Relaxed structures: amorphous Ge15P15Se35Te35

A learned potential made each cell by melting and quenching, and DFT then relaxed it at 0 K.

A cell of the glass, with its volume free (Ge15P14Se34Te34), relaxed in r2SCAN+rVV10:
97
Lattice="14.5012 0 0 0 14.5012 0 0 0 14.5012" pbc="T T T"
P 9.882 5.976 0.218
Se 14.151 9.97 0.209
Te 5.025 5.859 0.415
Te 11.219 8.1 0.436
Ge 5.914 3.403 0.49
Se 2.008 13.019 0.575
Te 13.214 4.485 1.128
Te 2.223 2.9 1.247
P 5.198 11.578 1.219
Se 7.166 10.405 1.369
P 6.476 13.394 1.493
Ge 13.614 8.122 1.677
Se 10.789 1.708 1.838
Te 1.29 6.643 1.777
Te 3.086 8.818 1.759
Ge 0.647 11.464 1.78
P 13.103 2.082 1.965
Te 8.286 6.119 2.209
Se 9.871 12.318 2.418
Se 13.11 12.54 2.414
Te 4.809 0.434 2.5
Se 6.22 2.509 2.746
P 7.659 12.116 2.934
Ge 10.291 14.481 3.456
Te 1.874 10.337 3.769
Se 1.257 0.326 3.936
Te 12.568 9.038 3.93
Se 13.071 3.136 4.036
Te 10.275 6.141 4.132
Te 2.619 4.06 4.156
Ge 13.798 13.564 4.413
Te 8.105 0.357 4.865
Ge 0.695 2.443 4.869
P 9.84 3.847 5.087
P 6.597 7.365 5.115
Te 8.088 9.433 5.192
Se 4.868 12.015 5.249
Se 11.806 14.467 5.308
Te 13.714 7.126 5.52
Se 4.454 7.735 5.666
Te 4.391 2.827 5.912
Se 7.9 3.906 6.232
Ge 6.878 11.401 6.346
Te 0.12 12.1 6.349
Se 8.729 12.966 6.491
Te 11.65 4.271 6.824
Te 12.151 10.865 6.769
Ge 7.458 6.134 6.963
Se 0.527 2.315 7.242
Ge 3.938 11.703 7.438
Ge 2.633 3.345 7.72
Se 1.985 5.631 7.735
Se 9.47 7.137 7.796
Se 2.33 9.913 7.8
Se 6.274 0.769 7.906
Ge 4.022 6.922 7.925
Te 12.953 8.55 7.899
Se 2.655 13.671 7.988
Te 10.971 2.078 8.394
Se 5.96 11.076 8.543
Se 5.864 5.626 8.667
Ge 4.266 0.502 9.093
Te 9.512 10.465 9.239
P 3.62 8.816 9.33
P 8.469 8.207 9.513
P 7.2 14.096 9.739
Se 13.017 12.827 9.841
Se 3.266 2.511 9.862
Te 13.077 5.377 9.853
Ge 11.037 3.805 10.336
Se 8.948 4.854 10.671
Se 8.213 1.277 10.935
Te 1.829 7.954 10.894
Se 5.229 13.876 10.957
P 11.768 14.31 11.036
Se 2.972 5.685 11.234
Ge 9.642 7.066 11.245
Te 14.299 11.176 11.255
Te 2.386 12.214 11.282
P 13.093 1.521 11.445
Te 8.363 11.374 11.573
Te 12.198 7.074 11.952
Te 5.341 5.915 12.19
Se 11.29 2.612 12.381
Te 10.708 11.023 12.98
Ge 7.163 1.368 13.061
Te 1.395 2.848 13.147
Te 5.205 9.179 13.074
Se 14.275 0.756 13.227
Se 13.983 4.62 13.196
Te 8.284 7.525 13.436
Te 11.494 13.584 13.434
Se 4.877 1.817 13.504
P 4.899 11.604 13.535
P 2.694 11.336 13.613
Se 8.123 3.288 14.059
Se 7.942 13.94 14.356

A cell of the glass, with its volume free (Ge15P16Se36Te36), relaxed in r2SCAN+rVV10:
103
Lattice="14.8606 0 0 0 14.8606 0 0 0 14.8606" pbc="T T T"
Se 10.586 0.689 0.171
P 1.728 10.997 0.242
Se 6.396 13.539 0.204
Te 14.688 1.358 0.432
Se 8.606 7.915 0.354
Se 3.136 2.446 0.717
Se 2.476 8.896 0.853
Ge 11.831 13.755 1.117
P 5.102 11.953 1.27
P 8.389 9.901 1.483
Te 6.173 4.496 1.672
P 10.531 10.482 1.841
P 5.09 2.267 2.042
Se 0.628 11.849 2.026
Se 9.88 12.695 1.983
Te 13.227 6.173 2.278
Te 13.062 3.472 2.704
Se 13.308 14.541 2.847
Te 4.264 13.708 2.879
Ge 2.091 8.718 3.204
P 9.823 7.638 3.286
Se 6.256 8.127 3.263
Se 9.489 3.912 3.444
Se 7.375 0.592 3.526
Se 2.797 6.482 3.516
P 8.263 9.204 3.622
Ge 2.323 12.217 3.675
Se 14.652 9.01 3.767
Se 4.037 2.422 4.102
Te 0.433 3.224 4.38
Ge 8.847 5.896 4.517
Se 3.378 10.223 4.5
Te 12.323 12.703 4.485
Te 6.229 5.979 4.744
P 12.61 6.458 4.715
Se 11.375 8.407 4.787
Te 9.457 0.297 4.999
Ge 1.076 5.683 4.993
Ge 5.898 1.413 5.252
Te 6.882 12.124 5.306
Se 1.545 13.744 5.308
Ge 9.198 2.795 5.521
P 14.438 7.484 5.481
Ge 14.344 12.858 6.068
Se 6.982 3.23 6.406
Te 9.337 11.785 6.505
P 10.796 3.918 6.8
Se 9.677 5.894 6.753
Se 2.422 5.302 6.948
Te 5.112 14.411 6.981
Te 4.637 8.139 7.244
Ge 6.284 10.33 7.203
Se 14.717 10.841 7.286
Te 8.565 9.074 7.362
Te 2.953 1.292 7.77
Se 13.915 14.35 7.9
P 0.812 4.028 8.015
Se 13.812 5.251 8.057
P 9.843 3.376 8.73
Te 11.584 8.539 8.688
Se 11.455 1.772 8.81
Te 6.758 7.069 8.79
Te 3.153 9.887 8.937
Ge 14.626 12.435 9.091
Te 5.356 11.608 9.312
Te 7.8 13.951 9.303
Te 14.14 7.604 9.623
P 3.961 4.928 9.902
P 10.874 4.969 9.958
Te 1.994 0.53 10.266
P 9.198 6.434 10.314
Se 1.844 12.79 10.255
Se 5.545 3.45 10.531
Te 1.665 4.084 10.46
Se 12.94 11.758 10.563
Se 9.926 13.39 10.667
Ge 10.838 0.714 10.861
Se 10.443 8.272 10.913
Te 6.088 14.754 11.365
Se 13.502 6.019 11.606
Te 2.121 8.202 11.642
Se 4.253 6.381 11.711
Te 14.252 9.867 11.783
Se 12.948 0.521 11.935
Se 9.093 1.973 11.866
Te 6.647 8.782 11.937
Ge 10.172 4.072 12.011
Se 8.431 5.676 12.33
Te 8.16 11.005 12.412
Ge 4.965 3.031 12.858
Se 4.118 11.349 12.927
Ge 6.164 12.599 12.873
Te 3.238 1.06 13.248
Te 0.209 7.119 13.39
Te 3.425 4.926 13.789
Se 0.604 14.342 13.786
Te 11.989 4.226 13.885
Ge 12.465 1.659 13.962
Te 7.115 2.988 14.396
Te 11.292 10.096 14.359
Te 13.219 12.148 14.432
Te 6.145 8.028 14.563
P 3.386 12.454 14.813

A cell of the glass, with its volume free (Ge15P14Se34Te34), relaxed in r2SCAN+rVV10:
97
Lattice="14.6333 0 0 0 14.6333 0 0 0 14.6333" pbc="T T T"
Ge 6.94 1.941 0.119
Se 2.342 1.572 0.225
Te 6.359 14.031 0.18
Ge 3.601 3.572 0.389
Te 11.935 7.383 0.686
Te 8.152 6.468 1.14
Ge 0.9 11.205 1.052
Ge 6.131 8.143 1.16
Te 11.236 10.723 1.587
Te 11.209 1.593 1.66
Te 13.878 0.834 1.809
Te 9.731 12.948 2.132
Se 7.766 2.634 2.276
Te 11.552 4.251 2.273
Te 7.048 10.223 2.372
Se 1.663 13.002 2.406
Se 4.427 7.198 2.53
Te 0.806 9.11 2.592
Te 4.535 11.363 2.557
Se 4.079 3.778 2.733
P 4.563 1.556 2.932
Ge 3.321 9.169 3.26
Te 13.917 13.29 3.599
P 6.556 1.603 3.898
Te 10.179 8.569 4.156
Te 10.946 14.162 4.328
Se 7.4 6.258 4.581
Se 3.327 0.907 4.766
Se 0.392 3.931 4.84
Te 11.457 4.274 5.049
Se 9.261 2.989 5.15
P 6.023 3.233 5.401
Te 1.358 6.233 5.525
Te 12.509 8.331 5.535
P 8.577 7.713 5.934
Te 3.318 8.846 5.868
P 7.751 4.483 5.969
Se 7.102 9.473 6.02
Se 6.063 12.771 6.056
Te 2.105 11.278 6.212
Te 10.551 12.164 6.199
Ge 4.933 0.231 6.422
Te 12.98 10.965 6.518
P 12.866 1.389 6.667
Te 3.719 5.235 6.69
P 6.593 1.796 6.983
Ge 14.307 3.257 6.992
Ge 4.244 12.087 7.446
Se 14.038 14.297 7.55
Se 13.245 5.125 8.082
Se 1.561 2.64 8.322
Se 3.625 14.228 8.306
Ge 6.978 9.866 8.388
Te 10.747 4.406 8.457
Te 0.151 8.76 8.527
Ge 11.591 1.921 8.563
Se 9.87 0.298 8.66
Te 10.927 8.386 8.745
Se 5.666 2.818 8.791
Te 4.109 6.751 8.964
Se 8.521 11.595 8.997
Se 4.785 10.478 9.104
Ge 0.237 0.954 9.377
Te 0.841 11.424 9.571
Se 7.41 7.97 9.748
Te 7.844 3.716 9.851
P 12.937 8.849 10.247
Ge 8.754 1.338 10.479
Se 12.983 1.845 10.504
Te 12.882 11.363 10.608
P 9.355 8.635 10.685
P 9.39 10.848 10.928
Se 6.847 0.049 10.997
Se 0.576 5.127 10.975
Se 4.397 5.205 10.994
Te 1.456 14.049 11.07
Se 11.459 5.482 12.147
Se 2.177 8.293 12.059
Ge 2.465 5.916 12.187
P 10.279 1.542 12.251
Se 7.81 11.083 12.587
Ge 13.752 5.372 12.809
Ge 7.878 13.473 12.758
P 11.004 7.59 12.994
Se 10.205 14.065 12.978
Te 8.512 7.29 13.103
P 0.873 2.144 13.2
Te 14.435 14.487 13.488
Te 8.976 3.144 13.649
Se 5.241 8.704 13.62
Se 5.52 3.522 13.663
Se 2.46 11.071 13.843
Se 14.11 7.445 13.97
Se 13.794 3.37 14.144
P 3.007 8.855 14.121
Te 13.243 11.335 14.396
Se 2.409 5.551 14.549

A cell of the glass, with its volume free (Ge15P16Se36Te36), relaxed in r2SCAN+rVV10:
103
Lattice="14.8044 0 0 0 14.8044 0 0 0 14.8044" pbc="T T T"
Ge 7.896 4.656 0.048
Se 13.968 10.775 0.137
Te 6.922 12.441 0.134
P 3.794 13.771 0.063
P 4.97 6.64 0.419
Se 3.613 3.612 0.47
P 1.817 6.577 0.642
P 2.351 0.438 0.917
Ge 11.476 4.588 1.018
Te 12.549 1.26 1.616
Se 13.246 6.128 1.693
Te 8.1 8.856 1.739
P 5.033 13.01 1.739
Se 1.037 13.758 1.962
Ge 9.883 12.482 2.053
Te 0.294 2.65 2.16
P 7.838 11.294 2.163
Se 7.131 4.576 2.306
Se 5.449 0.21 2.697
Ge 2.562 4.041 2.696
Se 9.314 14.677 2.748
Se 2.347 6.563 2.759
Se 10.537 3.78 3.045
P 9.038 5.536 3.2
Se 11.931 11.99 3.191
Te 5.98 8.375 3.499
Te 2.724 9.976 3.562
Te 0.11 10.868 3.982
Se 4.364 3.36 4.083
Te 11.485 8.189 4.216
Ge 7.376 14.525 4.179
P 13.961 3.329 4.276
Te 14.139 8.306 4.781
Te 3.93 11.963 4.974
Se 7.673 1.955 5.085
Se 13.816 1.276 5.296
Se 8.312 5.012 5.332
Te 11.312 13.181 5.395
Te 0.789 4.809 5.527
Te 7.21 9.687 5.617
Se 7.211 12.946 5.8
Ge 2.95 3.382 6
Se 11.883 4.316 6.396
Te 4.472 0.138 6.521
Te 3.402 7.065 6.498
Se 2.17 1.253 6.648
Ge 10.632 8.269 6.692
P 8.853 6.632 6.858
Ge 12.688 2.184 7.156
P 1.747 10.304 7.228
Te 0.505 12.54 7.212
Te 12.131 11.469 7.349
Se 7.025 7.768 7.396
Te 7.978 1.547 7.557
Te 4.537 4.702 7.638
Te 4.131 11.003 7.685
Se 10.986 0.711 7.92
Te 9.653 10.264 8.029
Se 12.324 7.378 8.143
P 11.646 5.249 8.455
Te 5.432 1.676 8.689
Se 9.338 5.357 8.672
Ge 2.292 7.272 8.847
Te 0.695 5.182 9.113
Se 0.973 9.316 9.121
Se 13.828 2.353 9.254
Te 0.337 13.045 9.931
Ge 11.671 1.643 10.046
Te 2.97 13.78 10.396
Te 4.269 7.411 10.584
Se 6.766 3.708 10.73
Te 6.406 11.235 10.734
Te 3.817 10.178 10.755
Se 10.546 3.516 11.046
Te 8.634 14.799 11.084
Te 8.699 7.766 11.301
Te 11.643 10.994 11.285
Te 3.586 3.329 11.46
Te 0.991 4.327 11.715
Ge 8.434 2.544 11.776
Te 12.801 6.72 11.846
Te 11.264 14.656 11.867
Ge 2.979 0.896 12.211
Ge 10.99 8.6 12.152
Se 1.218 8.24 12.689
Te 7.486 9.769 12.782
Se 14.607 14.29 13.247
Se 4.978 0.213 13.458
Se 6.353 5.937 13.533
P 14.066 7.693 13.735
P 1.247 1.139 13.868
Ge 11.83 11.201 13.867
Se 2.804 11.957 13.964
Se 8.173 2.409 14.166
P 3.319 5.566 14.199
Se 12.153 2.8 14.447
Se 4.34 8.769 14.491
Se 10.877 9.124 14.525
Se 10.645 13.086 14.644
P 14.646 5.759 14.738
Se 9.883 5.959 14.688
Ge 0.584 12.611 14.729
P 2.064 8.704 14.784

A cell of the glass, with its volume free (Ge15P14Se34Te34), relaxed in r2SCAN+rVV10:
97
Lattice="14.599 0 0 0 14.599 0 0 0 14.599" pbc="T T T"
P 11.509 14.412 0.326
Te 6.538 5.895 0.466
Se 1.552 11.538 0.487
Ge 0.306 13.566 0.743
Se 1.559 1.003 0.776
Te 12.134 2.228 0.785
Te 8.386 9.307 0.805
Ge 9.806 3.161 1.334
Te 14.082 5.443 1.258
Te 5.331 8.319 1.251
Se 7.347 0.414 1.469
Te 2.596 7.637 1.485
Te 11.401 10.428 2.118
Se 10.268 5.267 2.304
Te 9.916 12.686 2.572
P 8.436 1.855 2.817
Se 13.818 13.65 2.783
Te 2.957 3.356 3.142
Te 13.958 10.926 3.126
Te 0.245 3.549 3.153
Se 6.88 3.494 3.18
Te 4.762 10.876 3.303
Se 3.621 13.169 3.377
Te 13.999 7.925 3.634
Te 2.501 9.23 3.775
Ge 8.491 5.118 3.867
Se 7.476 7.186 4.441
Te 8.117 12.166 4.616
Se 3.646 4.516 5.297
Te 12.019 8.207 5.547
Ge 4.096 13.934 5.579
Se 6.116 0.654 5.659
Se 9.541 4.593 5.926
Se 9.901 1.095 5.968
Se 1.277 11.654 6.056
Se 2.277 0.757 6.239
Se 12.86 2.67 6.17
Se 11.505 12.021 6.363
Ge 9.538 13.346 6.448
Ge 8.247 6.454 6.606
Ge 3.568 2.669 6.847
Te 0.562 5.932 7.041
Se 4.933 12.208 7.039
Te 3.35 8.247 7.122
P 5.746 1.986 7.434
P 11.56 1.351 7.483
Ge 3.045 10.824 7.46
P 13.067 13.284 7.462
Te 7.601 9.881 7.708
P 14.41 11.549 7.819
Te 13.575 8.017 7.859
Ge 13.583 4.101 7.95
Te 9.714 8.128 8.016
Te 6.227 5.721 8.051
Se 8.646 13.673 8.635
Se 11.49 5.066 8.707
Se 4.999 0.486 9.015
P 10.908 2.91 9.106
Te 2.709 3.857 9.073
P 1.038 12.83 9.127
Ge 8.307 11.511 9.604
P 12.285 13.127 9.569
Se 8.744 2.667 9.704
P 11.833 10.931 9.662
Te 3.833 7.928 9.848
Se 2.448 11.134 9.772
Te 14.518 2.64 9.923
Te 8.027 5.126 10.03
Ge 3.919 2.005 10.501
Se 6.305 12.103 10.772
P 14.175 12.816 10.779
Se 12.003 2.219 10.886
P 13.578 10.677 11.076
Se 10.042 10.855 11.108
Te 1.417 7.966 11.243
Te 12.262 7.385 11.494
Se 2.325 0.591 11.552
Se 6.913 8.396 11.672
Se 6.561 0.766 11.916
P 5.541 2.825 12.058
Ge 6.177 10.498 12.507
Te 2.259 5.631 12.627
Te 10.196 6.056 12.75
Te 10.014 14.286 12.881
Se 3.906 10.144 13.178
Se 12.847 10.802 13.226
P 2.854 12.184 13.272
Te 0.007 4.252 13.358
Se 13.281 14.035 13.538
Ge 8.053 7.449 13.553
Ge 3.223 0.747 13.747
Te 13.513 8.347 13.723
Ge 8.009 1.006 13.794
Te 8.434 3.529 13.765
Se 4.391 2.798 14.005
Se 7.782 11.357 14.041
Se 4.541 13.418 14.204

A cell of the glass, with its volume free (Ge15P16Se36Te36), relaxed in r2SCAN+rVV10:
103
Lattice="14.8352 0 0 0 14.8352 0 0 0 14.8352" pbc="T T T"
Te 1.759 11.612 0.122
Te 9.23 2.421 0.643
P 9.9 7.041 0.572
Se 12.85 5.114 0.829
Se 4.887 6.528 0.815
Te 10.415 11.271 0.785
Se 2.104 3.739 0.972
Te 14.25 10.305 1.12
Te 10.034 14.626 1.325
Te 3.605 10.252 1.597
Te 8.066 10.472 1.913
Te 12.977 2.838 1.977
P 11.078 5.854 2.045
Se 6.718 14.189 2.036
Te 1.133 14.477 2.398
Te 3.427 1.059 2.638
Te 3.255 5.598 2.551
Se 6.142 3.827 2.754
Te 11.724 8.128 2.889
Te 8.548 2.993 3.248
Se 12.847 14.125 3.421
Se 0.456 9.822 3.498
Te 0.02 3.457 3.845
Se 8.221 7.042 3.758
Ge 5.27 14.358 3.815
P 8.858 10.284 4.299
Ge 6.425 5.57 4.405
Se 9.386 13.718 4.507
P 7.139 8.875 4.647
P 14.733 14.67 4.619
Se 4.247 12.363 4.77
Se 4.496 6.739 4.936
Te 13.535 7.374 4.865
P 7.781 12.175 4.866
Se 12.108 10.806 5.151
P 0.841 12.746 5.219
Ge 11.589 13.122 5.21
P 14.432 10.902 5.292
Se 11.612 2.161 5.361
Se 6.335 0.781 5.539
Se 3.333 3.894 5.828
P 13.415 3.436 5.913
Te 12.015 5.507 6.139
Se 7.267 4.46 6.348
Te 2.355 1.57 6.596
Ge 2.188 9.948 6.603
Se 1.6 7.564 6.705
Se 9.949 8.124 6.911
Ge 5.133 12.086 6.965
Te 7.402 8.373 7.116
Se 7.527 12.104 7.111
Ge 4.717 0.806 7.266
Ge 5.13 4.277 7.389
Se 1.091 13.303 7.431
Se 12.188 13.737 7.416
Ge 11.561 1.206 7.542
Se 4.391 9.977 7.76
Te 9.191 1.863 8.394
Te 0.139 11.053 8.387
Se 4.553 13.706 8.617
Se 1.161 4.361 8.722
Ge 2.297 6.461 8.681
Se 13.335 2.224 8.809
Se 5.429 2.438 8.862
Ge 10.729 9.061 8.934
Te 4.865 6.327 8.976
Te 13.205 8.426 9.14
Se 10.324 11.425 9.377
Te 8.215 14.662 9.929
Se 6.784 10.863 10.227
Te 12.402 5.906 10.463
Ge 0.095 5.315 10.632
Se 9.379 7.941 10.582
Se 1.403 7.333 10.737
Te 1.591 11.068 10.749
Te 12.376 1.314 10.995
P 8.833 11.516 11.039
P 2.904 1.949 11.737
Se 1.672 13.485 11.743
P 3.952 13.447 11.807
P 4.772 0.747 11.887
Te 9.011 4.402 11.933
P 9.378 9.615 12.053
Te 4.025 9.004 12.294
Te 11.717 3.659 12.365
Te 4.099 4.115 12.377
Te 9.039 0.209 12.494
Ge 6.026 10.619 12.486
Te 11.272 13.183 12.455
Se 0.191 3.88 12.558
Te 13.377 10.713 12.754
Se 7.73 9.163 13.468
Ge 11.229 9.706 13.635
Se 2.205 1.042 13.79
Ge 1.992 4.921 13.788
Se 11.437 7.332 13.786
Se 6.31 12.457 14.008
P 4.188 13.334 14.025
P 4.49 0.723 14.138
Te 8.264 5.288 14.426
Te 1.081 7.326 14.411
Te 12.309 14.665 14.539
Ge 3.486 8.269 14.78
